Relaxed structures from a DFT study of Si at the coincidence interface of Cu(111) with O-terminated α-quartz SiO2(0001)

They can include metastable forms and reference structures, such as a clean host or a free molecule. Learned potentials proposed many of the starting structures, and made any amorphous part.

A slab (Cu86O36Si16), relaxed in r2SCAN with the first 21 atoms held:
138
Lattice="7.585 4.3792 0 -7.585 4.3792 0 0 0 38.24" pbc="T T F"
Si -5.202 5.273 15.037
Si -0.145 5.273 15.037
Si 4.911 5.273 15.037
O -5.682 3.957 15.834
O -0.626 3.957 15.834
O 4.431 3.957 15.834
O -2.486 2.061 16.173
O 2.571 2.061 16.173
O 0.042 6.44 16.173
Cu -2.304 3.803 17.198
Cu 2.752 3.803 17.198
Cu 0.224 8.182 17.198
Cu -1.096 1.52 17.548
Cu -3.625 5.899 17.548
Cu 1.432 5.899 17.548
Cu 1.357 1.556 17.64
Cu -4.838 3.718 17.564
Cu 0.218 3.717 17.564
Cu 5.275 3.717 17.564
Cu -1.172 5.935 17.64
Cu 3.885 5.936 17.64
Si 0.123 7.863 5.995
O -2.64 5.037 6.263
O 2.078 5.863 6.4
O -0.12 0.492 6.696
O -2.942 6.557 6.698
O 1.665 7.181 7.168
O -0.844 2.999 7.707
Si -2.628 5.419 7.837
Si -0.28 1.59 7.987
Si 2.308 5.852 8.023
O 1.238 1.478 8.62
O 3.79 5.839 8.55
O -1.293 5.732 8.657
O -3.826 4.981 8.814
O 6.331 5.042 8.972
O 1.285 5.11 8.97
Si -5.22 5.307 9.602
Si -0.169 5.267 9.707
Si 4.923 5.356 9.654
O -5.684 3.896 10.276
O 4.375 3.988 10.319
O -0.528 3.924 10.493
O -2.549 2.159 10.748
O 2.644 2.032 10.752
O 0.002 6.49 10.753
Si 3.505 3.21 11.438
Si 0.973 7.591 11.422
Si -1.579 3.215 11.493
O -2.525 4.349 12.14
O 2.526 4.282 12.15
O 0.057 8.711 12.136
O -3.098 6.917 12.535
O 1.937 6.856 12.497
O -0.691 2.461 12.606
Si -2.662 5.528 13.237
Si 2.393 5.485 13.225
Si -0.145 1.095 13.262
O 3.826 5.745 13.931
O -1.234 5.762 13.949
O 1.28 1.383 13.961
O 1.291 5.046 14.323
O 6.351 4.98 14.35
O -3.771 5.059 14.315
Cu 0.137 0.809 19.529
Cu -1.118 3.027 19.549
Cu 3.939 3.026 19.55
Cu -2.39 5.189 19.531
Cu 2.665 5.188 19.531
Cu 1.409 7.406 19.55
Cu -3.619 3.045 19.563
Cu 1.436 3.045 19.562
Cu -4.9 5.2 19.615
Cu 0.158 5.2 19.615
Cu 5.214 5.199 19.613
Cu -1.091 7.425 19.562
Cu -2.375 2.297 21.626
Cu 0.151 2.292 21.619
Cu 2.68 2.299 21.627
Cu -6.181 4.484 21.627
Cu -3.632 4.486 21.647
Cu -1.121 4.483 21.629
Cu 3.934 4.481 21.63
Cu 6.479 4.486 21.65
Cu -2.375 6.672 21.62
Cu 0.152 6.678 21.627
Cu 2.68 6.669 21.615
Cu 1.424 4.483 21.651
Cu -1.112 1.57 23.703
Cu 1.417 1.566 23.692
Cu -4.906 3.755 23.682
Cu -2.369 3.754 23.699
Cu 0.151 3.755 23.695
Cu 2.685 3.75 23.708
Cu 5.208 3.755 23.695
Cu -3.638 5.949 23.695
Cu -1.107 5.946 23.696
Cu 1.418 5.949 23.696
Cu 3.948 5.943 23.688
Cu 0.155 8.134 23.702
Cu -3.637 3.025 25.741
Cu 0.154 0.839 25.766
Cu -1.109 3.029 25.773
Cu 1.417 3.023 25.765
Cu 3.949 3.025 25.77
Cu -4.904 5.217 25.753
Cu -2.369 5.217 25.755
Cu 0.157 5.216 25.768
Cu 2.685 5.215 25.756
Cu 5.209 5.216 25.769
Cu -1.108 7.408 25.765
Cu 1.419 7.408 25.758
Cu -2.376 2.304 27.828
Cu 0.162 2.299 27.831
Cu 2.689 2.3 27.831
Cu -6.163 4.491 27.82
Cu -3.631 4.485 27.799
Cu -1.105 4.491 27.831
Cu 1.429 4.487 27.822
Cu 3.95 4.487 27.831
Cu 6.482 4.487 27.83
Cu -2.364 6.674 27.821
Cu 0.16 6.676 27.831
Cu 2.692 6.678 27.801
Cu -4.926 3.776 29.825
Cu -1.09 1.561 29.866
Cu 1.428 1.579 29.888
Cu -2.342 3.747 29.882
Cu 0.163 3.751 29.867
Cu 2.687 3.774 29.899
Cu 5.224 3.757 29.867
Cu -1.12 5.94 29.898
Cu 1.395 5.927 29.868
Cu 3.975 5.928 29.877
Cu -3.629 5.986 29.865
Cu 0.153 8.128 29.886
Cu -3.679 4.467 31.716
Cu 2.701 6.737 31.715

A slab (Cu87O36Si15), relaxed in r2SCAN with the first 21 atoms held:
138
Lattice="7.585 4.3792 0 -7.585 4.3792 0 0 0 38.24" pbc="T T F"
Si -5.202 5.273 15.037
Si -0.145 5.273 15.037
Si 4.911 5.273 15.037
O -5.682 3.957 15.834
O -0.626 3.957 15.834
O 4.431 3.957 15.834
O -2.486 2.061 16.173
O 2.571 2.061 16.173
O 0.042 6.44 16.173
Cu -2.304 3.803 17.198
Cu 2.752 3.803 17.198
Cu 0.224 8.182 17.198
Cu -1.096 1.52 17.548
Cu -3.625 5.899 17.548
Cu 1.432 5.899 17.548
Cu 1.357 1.556 17.64
Cu -4.838 3.718 17.564
Cu 0.218 3.717 17.564
Cu 5.275 3.717 17.564
Cu -1.172 5.935 17.64
Cu 3.885 5.936 17.64
O -0.292 1.527 6.432
O -2.493 4.92 6.373
O 2.169 5.859 6.435
O -3.14 3.708 6.493
O 2.035 7.226 7.155
Si -0.375 1.777 7.989
Si -2.382 4.429 8.014
Si 2.348 5.889 8.061
O -1.331 3.152 8.222
O 1.174 1.65 8.623
O -3.858 4.769 8.712
O -1.452 5.585 8.749
O 3.787 5.738 8.697
O 6.367 5.077 8.911
O 1.22 5.226 8.968
Si -5.199 5.328 9.47
Si 5.004 5.341 9.707
Si -0.212 5.366 9.744
O -5.748 3.999 10.254
O 4.587 4.001 10.487
O 2.788 2.071 10.585
O -0.41 4.034 10.646
O -0.088 6.631 10.735
O -2.415 2.188 10.756
Si 3.554 3.205 11.425
Si 0.956 7.66 11.397
Si -1.509 3.264 11.54
O 2.536 4.276 12.109
O -2.532 4.348 12.164
O -7.521 4.378 12.178
O 1.928 6.851 12.432
O -3.187 6.887 12.62
O -0.681 2.517 12.706
Si 2.388 5.485 13.177
Si -0.141 1.128 13.298
Si -2.681 5.509 13.268
O 3.816 5.729 13.929
O 1.293 1.413 13.982
O -1.256 5.769 13.981
O 1.282 5.067 14.296
O -3.758 5.007 14.37
O 6.37 4.987 14.395
Cu 0.137 0.81 19.531
Cu -1.117 3.028 19.549
Cu -2.39 5.189 19.532
Cu 2.666 5.188 19.531
Cu 1.41 7.407 19.549
Cu -3.617 3.046 19.562
Cu 1.437 3.045 19.562
Cu 3.941 3.026 19.551
Cu -4.898 5.201 19.614
Cu 0.16 5.2 19.615
Cu 5.214 5.199 19.614
Cu -1.09 7.426 19.563
Cu -2.374 2.299 21.628
Cu 0.153 2.293 21.62
Cu 2.682 2.3 21.628
Cu -6.178 4.484 21.626
Cu -3.632 4.486 21.645
Cu -1.12 4.485 21.63
Cu 3.936 4.483 21.632
Cu -2.372 6.673 21.619
Cu 0.154 6.678 21.627
Cu 2.682 6.672 21.614
Cu 1.426 4.484 21.651
Cu 6.48 4.488 21.65
Cu -1.109 1.573 23.704
Cu 1.42 1.568 23.691
Cu -4.902 3.757 23.684
Cu -2.369 3.757 23.7
Cu 0.155 3.757 23.693
Cu 2.687 3.753 23.711
Cu 5.212 3.757 23.694
Cu -1.105 5.948 23.698
Cu 3.949 5.946 23.691
Cu -3.634 5.951 23.693
Cu 1.422 5.95 23.694
Cu 0.159 8.136 23.701
Cu -3.633 3.028 25.749
Cu -4.898 5.221 25.75
Cu 0.156 0.842 25.762
Cu -1.107 3.033 25.77
Cu 1.419 3.026 25.764
Cu 3.954 3.026 25.77
Cu -2.366 5.222 25.762
Cu 0.163 5.219 25.766
Cu 2.687 5.217 25.763
Cu 5.211 5.219 25.766
Cu -1.104 7.412 25.765
Cu 1.422 7.408 25.755
Cu -2.364 2.302 27.834
Cu 0.159 2.304 27.828
Cu 2.691 2.304 27.833
Cu -6.159 4.494 27.806
Cu -3.627 4.493 27.805
Cu -1.098 4.496 27.827
Cu 1.43 4.488 27.828
Cu 3.954 4.488 27.828
Cu 6.482 4.496 27.827
Cu -2.359 6.682 27.827
Cu 0.163 6.682 27.834
Cu 2.693 6.68 27.807
Cu -4.893 3.764 29.804
Cu -1.08 1.561 29.904
Cu 1.418 1.614 29.88
Cu -2.327 3.749 29.881
Cu 0.162 3.763 29.872
Cu 2.691 3.787 29.905
Cu 5.22 3.762 29.872
Cu -1.122 5.94 29.904
Cu 1.398 5.927 29.88
Cu 3.986 5.925 29.881
Cu -3.623 5.993 29.877
Cu 0.126 8.129 29.883
Cu -6.108 4.476 31.745
Cu -3.668 4.476 31.745
Cu 2.698 6.739 31.744

A slab (Cu86O36Si16), relaxed in r2SCAN with the first 21 atoms held:
138
Lattice="7.585 4.3792 0 -7.585 4.3792 0 0 0 38.24" pbc="T T F"
Si -5.202 5.273 15.037
Si -0.145 5.273 15.037
Si 4.911 5.273 15.037
O -5.682 3.957 15.834
O -0.626 3.957 15.834
O 4.431 3.957 15.834
O -2.486 2.061 16.173
O 2.571 2.061 16.173
O 0.042 6.44 16.173
Cu -2.304 3.803 17.198
Cu 2.752 3.803 17.198
Cu 0.224 8.182 17.198
Cu -1.096 1.52 17.548
Cu -3.625 5.899 17.548
Cu 1.432 5.899 17.548
Cu 1.357 1.556 17.64
Cu -4.838 3.718 17.564
Cu 0.218 3.717 17.564
Cu 5.275 3.717 17.564
Cu -1.172 5.935 17.64
Cu 3.885 5.936 17.64
O -0.528 1.848 6.504
O -3.056 6.223 6.503
O 2.001 6.225 6.503
O -0.757 3.025 7.582
O 4.298 3.023 7.579
O 1.771 7.403 7.58
Si -0.22 1.568 8.068
Si -2.748 5.946 8.067
Si 2.308 5.946 8.067
O 1.272 1.399 8.598
O -1.256 5.781 8.598
O 3.8 5.778 8.598
O -3.753 5.069 8.974
O 1.303 5.069 8.973
O 6.36 5.07 8.974
Si -5.201 5.305 9.664
Si -0.145 5.305 9.663
Si 4.912 5.305 9.664
O -5.659 3.917 10.357
O -0.605 3.917 10.356
O 4.454 3.916 10.357
O -2.516 2.098 10.773
O 2.54 2.098 10.773
O 0.013 6.476 10.773
Si -1.569 3.215 11.454
Si 3.488 3.215 11.454
Si 0.96 7.594 11.454
O -2.507 4.338 12.133
O 2.55 4.339 12.132
O 0.021 8.718 12.132
O -0.623 2.503 12.556
O -3.152 6.882 12.557
O 1.905 6.883 12.558
Si -0.14 1.124 13.243
Si -2.668 5.503 13.243
Si 2.389 5.504 13.243
O 1.289 1.38 13.95
O -1.239 5.76 13.95
O 3.817 5.76 13.95
O -3.767 5.026 14.327
O 1.29 5.026 14.327
O 6.346 5.027 14.326
Cu 0.138 0.808 19.53
Cu -2.391 5.189 19.531
Cu 2.667 5.189 19.531
Cu -3.617 3.045 19.561
Cu -1.118 3.028 19.55
Cu 1.436 3.044 19.563
Cu 3.939 3.026 19.55
Cu -4.9 5.2 19.614
Cu 0.159 5.199 19.616
Cu 5.213 5.199 19.614
Cu -1.091 7.425 19.562
Cu 1.41 7.405 19.55
Cu -2.374 2.298 21.626
Cu 0.151 2.29 21.617
Cu 2.682 2.299 21.627
Cu -6.179 4.482 21.628
Cu -3.634 4.486 21.646
Cu -1.123 4.485 21.628
Cu 1.428 4.484 21.648
Cu 3.936 4.482 21.632
Cu 6.479 4.485 21.649
Cu -2.375 6.672 21.618
Cu 0.152 6.677 21.625
Cu 2.683 6.673 21.616
Cu -1.107 1.57 23.699
Cu 1.422 1.566 23.688
Cu -4.9 3.757 23.691
Cu -2.369 3.759 23.698
Cu 0.156 3.757 23.681
Cu 2.691 3.755 23.707
Cu 5.213 3.757 23.696
Cu -1.106 5.949 23.696
Cu 3.953 5.947 23.692
Cu -3.634 5.952 23.696
Cu 1.425 5.951 23.691
Cu 0.16 8.133 23.703
Cu 1.42 3.023 25.748
Cu 0.159 5.219 25.75
Cu 0.154 0.839 25.763
Cu -3.635 3.028 25.756
Cu -1.111 3.03 25.754
Cu 3.951 3.026 25.775
Cu -4.902 5.219 25.756
Cu -2.371 5.219 25.765
Cu 2.687 5.217 25.765
Cu 5.21 5.216 25.77
Cu -1.109 7.409 25.768
Cu 1.421 7.405 25.759
Cu -2.373 2.299 27.831
Cu 0.158 2.309 27.815
Cu 2.69 2.296 27.831
Cu -6.162 4.499 27.818
Cu -3.624 4.485 27.817
Cu -1.097 4.489 27.816
Cu 1.417 4.482 27.813
Cu 3.943 4.481 27.837
Cu 6.477 4.499 27.834
Cu -2.357 6.676 27.834
Cu 0.159 6.683 27.829
Cu 2.681 6.673 27.819
Cu -4.897 3.763 29.812
Cu -1.073 1.579 29.921
Cu 1.4 1.64 29.919
Cu -2.301 3.749 29.922
Si 0.158 3.761 29.868
Cu 2.667 3.783 29.926
Cu 5.217 3.76 29.878
Cu -1.112 5.92 29.924
Cu 1.379 5.897 29.916
Cu 3.984 5.92 29.873
Cu -3.623 5.995 29.869
Cu 0.12 8.128 29.871
Cu 2.735 6.742 31.749
Cu -6.138 4.433 31.751
Cu -3.705 4.515 31.752

A slab (Cu87O36Si16), relaxed in r2SCAN with the first 21 atoms held:
139
Lattice="7.585 4.3792 0 -7.585 4.3792 0 0 0 38.24" pbc="T T F"
Si -5.202 5.273 15.037
Si -0.145 5.273 15.037
Si 4.911 5.273 15.037
O -5.682 3.957 15.834
O -0.626 3.957 15.834
O 4.431 3.957 15.834
O -2.486 2.061 16.173
O 2.571 2.061 16.173
O 0.042 6.44 16.173
Cu -2.304 3.803 17.198
Cu 2.752 3.803 17.198
Cu 0.224 8.182 17.198
Cu -1.096 1.52 17.548
Cu -3.625 5.899 17.548
Cu 1.432 5.899 17.548
Cu 1.357 1.556 17.64
Cu -4.838 3.718 17.564
Cu 0.218 3.717 17.564
Cu 5.275 3.717 17.564
Cu -1.172 5.935 17.64
Cu 3.885 5.936 17.64
O 4.849 5.784 6.563
O -2.98 6.371 6.559
O 2.319 6.751 6.658
O 2.343 4.038 6.856
O -0.211 2.685 7.048
Si 3.115 5.538 7.145
Si -1.433 1.712 7.378
O 4.747 3.099 7.717
Si 1.297 3.189 7.745
Si -2.564 5.917 8.063
O 1.768 1.735 8.299
O -1.061 5.522 8.375
O 3.506 5.517 8.761
O -1.434 1.12 8.861
O 1.011 4.155 9.01
O -3.55 5.065 9.003
Si -5.06 5.405 9.543
Si -0.15 5.062 9.637
Si 4.741 5.301 9.74
O -5.739 4.078 10.153
O 4.652 3.851 10.449
O -1.011 4.048 10.516
O 0.292 6.363 10.477
O 2.633 2.117 10.727
O -2.75 2.058 10.875
Si 1.06 7.56 11.264
Si 3.581 3.175 11.482
Si -1.745 3.109 11.579
O 2.639 4.298 12.143
O 0.046 8.535 12.083
O -0.623 2.323 12.431
O -2.66 4.102 12.438
O 2.035 6.856 12.352
O -3.128 6.763 12.568
Si -0.128 0.973 13.179
Si 2.424 5.522 13.189
Si -2.67 5.43 13.339
O 1.31 1.277 13.877
O -1.213 5.746 13.928
O 3.822 5.784 13.953
O 6.334 4.976 14.286
O 1.277 5.1 14.252
O -3.711 5.064 14.495
Cu 0.137 0.809 19.529
Cu -1.118 3.028 19.549
Cu -2.39 5.189 19.53
Cu 2.666 5.188 19.529
Cu 1.41 7.406 19.55
Cu -3.618 3.045 19.561
Cu 1.436 3.045 19.562
Cu 3.94 3.025 19.551
Cu -4.899 5.201 19.614
Cu 0.159 5.199 19.616
Cu 5.213 5.199 19.614
Cu -1.091 7.425 19.562
Cu -2.375 2.298 21.628
Cu 0.152 2.292 21.619
Cu 2.681 2.3 21.628
Cu -6.179 4.484 21.627
Cu -3.632 4.486 21.645
Cu -1.121 4.484 21.631
Cu 3.934 4.482 21.632
Cu 6.48 4.487 21.65
Cu -2.373 6.672 21.619
Cu 0.153 6.678 21.627
Cu 2.682 6.671 21.614
Cu 1.426 4.483 21.65
Cu -1.11 1.572 23.703
Cu 1.419 1.567 23.691
Cu -4.903 3.756 23.684
Cu -2.37 3.756 23.701
Cu 0.154 3.757 23.692
Cu 2.686 3.752 23.711
Cu 5.211 3.756 23.693
Cu -3.635 5.95 23.693
Cu -1.106 5.947 23.699
Cu 1.421 5.949 23.693
Cu 3.948 5.945 23.691
Cu 0.158 8.135 23.701
Cu -3.634 3.027 25.749
Cu -4.899 5.22 25.75
Cu 0.155 0.841 25.762
Cu -1.108 3.032 25.769
Cu 1.418 3.025 25.764
Cu 3.953 3.025 25.77
Cu -2.368 5.221 25.762
Cu 0.162 5.218 25.766
Cu 2.686 5.216 25.763
Cu 5.209 5.218 25.766
Cu -1.105 7.411 25.765
Cu 1.421 7.407 25.754
Cu -2.365 2.301 27.834
Cu 0.158 2.303 27.828
Cu 2.69 2.303 27.833
Cu -6.16 4.493 27.807
Cu -3.628 4.492 27.805
Cu -1.099 4.495 27.827
Cu 1.429 4.486 27.828
Cu 3.953 4.487 27.829
Cu 6.481 4.494 27.827
Cu -2.36 6.681 27.827
Cu 0.161 6.681 27.834
Cu 2.692 6.679 27.807
Cu -4.895 3.763 29.805
Cu -1.082 1.56 29.904
Cu 1.417 1.613 29.88
Cu -2.329 3.747 29.881
Cu 0.161 3.762 29.871
Cu 2.69 3.786 29.905
Cu 5.218 3.761 29.872
Cu -1.123 5.939 29.903
Cu 1.397 5.926 29.88
Cu 3.985 5.923 29.881
Cu -3.624 5.992 29.877
Cu 0.125 8.128 29.883
Cu -6.11 4.475 31.745
Cu -3.67 4.474 31.745
Cu 2.696 6.738 31.744

A slab (Cu87O36Si15), relaxed in r2SCAN with the first 21 atoms held:
138
Lattice="7.585 4.3792 0 -7.585 4.3792 0 0 0 38.24" pbc="T T F"
Si -5.202 5.273 15.037
Si -0.145 5.273 15.037
Si 4.911 5.273 15.037
O -5.682 3.957 15.834
O -0.626 3.957 15.834
O 4.431 3.957 15.834
O -2.486 2.061 16.173
O 2.571 2.061 16.173
O 0.042 6.44 16.173
Cu -2.304 3.803 17.198
Cu 2.752 3.803 17.198
Cu 0.224 8.182 17.198
Cu -1.096 1.52 17.548
Cu -3.625 5.899 17.548
Cu 1.432 5.899 17.548
Cu 1.357 1.556 17.64
Cu -4.838 3.718 17.564
Cu 0.218 3.717 17.564
Cu 5.275 3.717 17.564
Cu -1.172 5.935 17.64
Cu 3.885 5.936 17.64
O -1.587 1.403 5.529
O -3.166 5.961 6.601
Si -2.457 1.573 6.741
O -3.829 2.458 6.84
O 4.211 2.872 7.552
O 1.502 5.597 7.57
Si 2.589 6.783 7.964
O -6.051 3.666 8.098
Si -2.628 5.929 8.126
O 5.451 5.443 8.248
O -5.816 5.092 8.361
O -1.089 5.886 8.489
O 1.26 4.755 8.749
O -3.367 5.044 9.267
O 3.279 6.373 9.371
Si -0.008 5.406 9.582
Si -4.918 5.252 9.745
Si 4.668 5.588 9.661
O 4.451 4.131 10.332
O 2.545 2.328 10.433
O -0.468 4.19 10.517
O 0.344 6.688 10.487
O -2.088 2.116 10.677
O -5.326 4.149 10.82
Si 3.496 3.287 11.337
Si -1.386 3.297 11.489
Si 1.087 7.675 11.515
O 0 8.704 12.133
O -2.477 4.246 12.201
O 2.547 4.306 12.152
O -3.164 6.79 12.35
O -0.473 2.569 12.6
O 1.808 6.821 12.671
Si -0.125 1.128 13.234
Si -2.662 5.498 13.205
Si 2.371 5.448 13.283
O 1.304 1.344 13.941
O -1.231 5.781 13.929
O 3.807 5.74 13.954
O -3.76 5.089 14.316
O 6.336 5.053 14.302
O 1.298 4.948 14.379
Cu 0.137 0.809 19.529
Cu -2.39 5.189 19.531
Cu 2.666 5.188 19.53
Cu 1.41 7.406 19.55
Cu -3.618 3.045 19.562
Cu -1.118 3.028 19.55
Cu 1.436 3.045 19.562
Cu 3.94 3.026 19.551
Cu -4.899 5.201 19.614
Cu 0.159 5.199 19.615
Cu 5.213 5.199 19.614
Cu -1.091 7.425 19.563
Cu -2.374 2.298 21.628
Cu 0.152 2.292 21.619
Cu 2.682 2.3 21.628
Cu -6.179 4.484 21.626
Cu -3.632 4.485 21.645
Cu -1.12 4.484 21.631
Cu 3.935 4.482 21.632
Cu 6.48 4.487 21.65
Cu -2.373 6.672 21.619
Cu 0.153 6.678 21.627
Cu 2.682 6.671 21.614
Cu 1.426 4.483 21.65
Cu -1.11 1.572 23.703
Cu 1.419 1.567 23.691
Cu -4.902 3.756 23.684
Cu -2.369 3.756 23.701
Cu 0.154 3.756 23.692
Cu 2.687 3.752 23.711
Cu 5.211 3.756 23.693
Cu -3.635 5.95 23.693
Cu -1.106 5.947 23.699
Cu 1.421 5.949 23.694
Cu 3.948 5.945 23.691
Cu 0.158 8.135 23.701
Cu -3.634 3.027 25.749
Cu -4.899 5.22 25.75
Cu 0.155 0.841 25.762
Cu -1.108 3.032 25.77
Cu 1.419 3.025 25.764
Cu 3.953 3.025 25.77
Cu -2.367 5.221 25.763
Cu 0.162 5.218 25.766
Cu 2.686 5.215 25.763
Cu 5.21 5.217 25.766
Cu -1.105 7.411 25.765
Cu 1.422 7.407 25.755
Cu -2.365 2.301 27.834
Cu 0.158 2.303 27.828
Cu 2.69 2.303 27.833
Cu -6.16 4.493 27.807
Cu -3.627 4.492 27.805
Cu -1.099 4.495 27.827
Cu 1.429 4.486 27.828
Cu 3.954 4.486 27.829
Cu 6.481 4.494 27.827
Cu -2.36 6.681 27.827
Cu 0.162 6.68 27.834
Cu 2.692 6.678 27.807
Cu -4.894 3.763 29.805
Cu -1.081 1.56 29.904
Cu 1.417 1.613 29.88
Cu -2.328 3.747 29.881
Cu 0.161 3.761 29.872
Cu 2.691 3.785 29.905
Cu 5.219 3.761 29.872
Cu -1.123 5.939 29.903
Cu 1.397 5.926 29.88
Cu 3.985 5.923 29.881
Cu -3.624 5.991 29.877
Cu 0.125 8.128 29.884
Cu -6.109 4.475 31.745
Cu -3.669 4.474 31.745
Cu 2.697 6.737 31.744

A slab (Cu86O36Si16), relaxed in r2SCAN with the first 21 atoms held:
138
Lattice="7.585 4.3792 0 -7.585 4.3792 0 0 0 38.24" pbc="T T F"
Si -5.202 5.273 15.037
Si -0.145 5.273 15.037
Si 4.911 5.273 15.037
O -5.682 3.957 15.834
O -0.626 3.957 15.834
O 4.431 3.957 15.834
O -2.486 2.061 16.173
O 2.571 2.061 16.173
O 0.042 6.44 16.173
Cu -2.304 3.803 17.198
Cu 2.752 3.803 17.198
Cu 0.224 8.182 17.198
Cu -1.096 1.52 17.548
Cu -3.625 5.899 17.548
Cu 1.432 5.899 17.548
Cu 1.357 1.556 17.64
Cu -4.838 3.718 17.564
Cu 0.218 3.717 17.564
Cu 5.275 3.717 17.564
Cu -1.172 5.935 17.64
Cu 3.885 5.936 17.64
O -0.529 1.845 6.508
O -3.056 6.225 6.51
O 1.999 6.224 6.509
O -0.758 3.024 7.585
O 4.301 3.024 7.588
O 1.769 7.402 7.586
Si -0.22 1.567 8.072
Si -2.748 5.945 8.073
Si 2.308 5.946 8.073
O 1.273 1.401 8.602
O -1.255 5.776 8.603
O 3.801 5.781 8.603
O -3.753 5.069 8.979
O 1.305 5.069 8.981
O 6.361 5.07 8.98
Si -5.202 5.304 9.668
Si -0.144 5.303 9.669
Si 4.912 5.304 9.668
O -5.662 3.915 10.359
O -0.602 3.914 10.361
O 4.452 3.916 10.358
O -2.517 2.096 10.779
O 2.54 2.096 10.778
O 0.011 6.475 10.778
Si -1.569 3.215 11.457
Si 3.487 3.215 11.457
Si 0.958 7.594 11.457
O -2.508 4.341 12.131
O 2.548 4.341 12.132
O 0.019 8.72 12.132
O -0.626 2.505 12.562
O -3.152 6.885 12.56
O 1.903 6.884 12.56
Si -0.14 1.125 13.244
Si -2.668 5.505 13.244
Si 2.389 5.505 13.244
O 1.29 1.38 13.949
O -1.238 5.76 13.949
O 3.818 5.76 13.949
O -3.767 5.026 14.327
O 1.291 5.026 14.329
O 6.346 5.025 14.329
Cu 0.138 0.809 19.531
Cu -2.39 5.188 19.531
Cu 2.666 5.188 19.531
Cu -3.617 3.045 19.562
Cu -1.116 3.026 19.552
Cu 1.436 3.043 19.562
Cu 3.939 3.026 19.552
Cu -4.898 5.2 19.615
Cu 0.16 5.199 19.616
Cu 5.212 5.198 19.614
Cu -1.09 7.425 19.563
Cu 1.411 7.406 19.551
Cu -2.374 2.296 21.628
Cu 0.154 2.29 21.623
Cu 2.68 2.3 21.628
Cu -6.176 4.484 21.629
Cu -3.63 4.485 21.646
Cu -1.12 4.483 21.628
Cu 1.426 4.482 21.649
Cu 3.934 4.484 21.635
Cu 6.48 4.487 21.649
Cu -2.374 6.672 21.615
Cu 0.155 6.678 21.625
Cu 2.684 6.672 21.617
Cu -1.106 1.571 23.706
Cu 1.426 1.568 23.698
Cu -4.895 3.76 23.69
Cu -2.364 3.755 23.698
Cu 0.158 3.754 23.691
Cu 2.688 3.755 23.714
Cu 5.212 3.759 23.691
Cu -1.102 5.949 23.689
Cu 3.954 5.949 23.698
Cu -3.632 5.954 23.691
Cu 1.426 5.951 23.69
Cu 0.163 8.137 23.698
Cu -2.37 5.219 25.746
Cu 0.16 0.841 25.766
Cu -3.629 3.028 25.762
Cu -1.106 3.028 25.776
Cu 1.419 3.023 25.771
Cu 3.951 3.027 25.776
Cu -4.895 5.223 25.763
Cu 0.165 5.216 25.751
Cu 2.689 5.218 25.766
Cu 5.21 5.218 25.773
Cu -1.105 7.414 25.75
Cu 1.426 7.409 25.754
Cu 0.162 2.307 27.841
Cu -6.167 4.488 27.82
Cu -3.632 4.488 27.813
Cu -1.101 4.502 27.811
Cu 1.437 4.481 27.822
Cu 3.96 4.487 27.842
Cu 6.482 4.502 27.822
Cu -2.354 6.675 27.812
Cu 0.159 6.678 27.811
Cu 2.685 6.674 27.821
Cu -2.364 2.308 27.853
Cu 2.697 2.298 27.852
Cu -4.9 3.759 29.816
Cu -1.078 1.559 29.906
Cu 1.422 1.612 29.894
Cu 5.23 3.743 29.89
Cu -2.314 3.785 29.91
Cu 0.153 3.78 29.89
Cu 2.692 3.788 29.907
Si -1.115 5.942 29.877
Cu 1.36 5.923 29.905
Cu 3.988 5.928 29.896
Cu -3.583 5.983 29.906
Cu 0.106 8.096 29.908
Cu -3.714 4.447 31.777
Cu -6.132 4.468 31.756
Cu 2.678 6.721 31.755
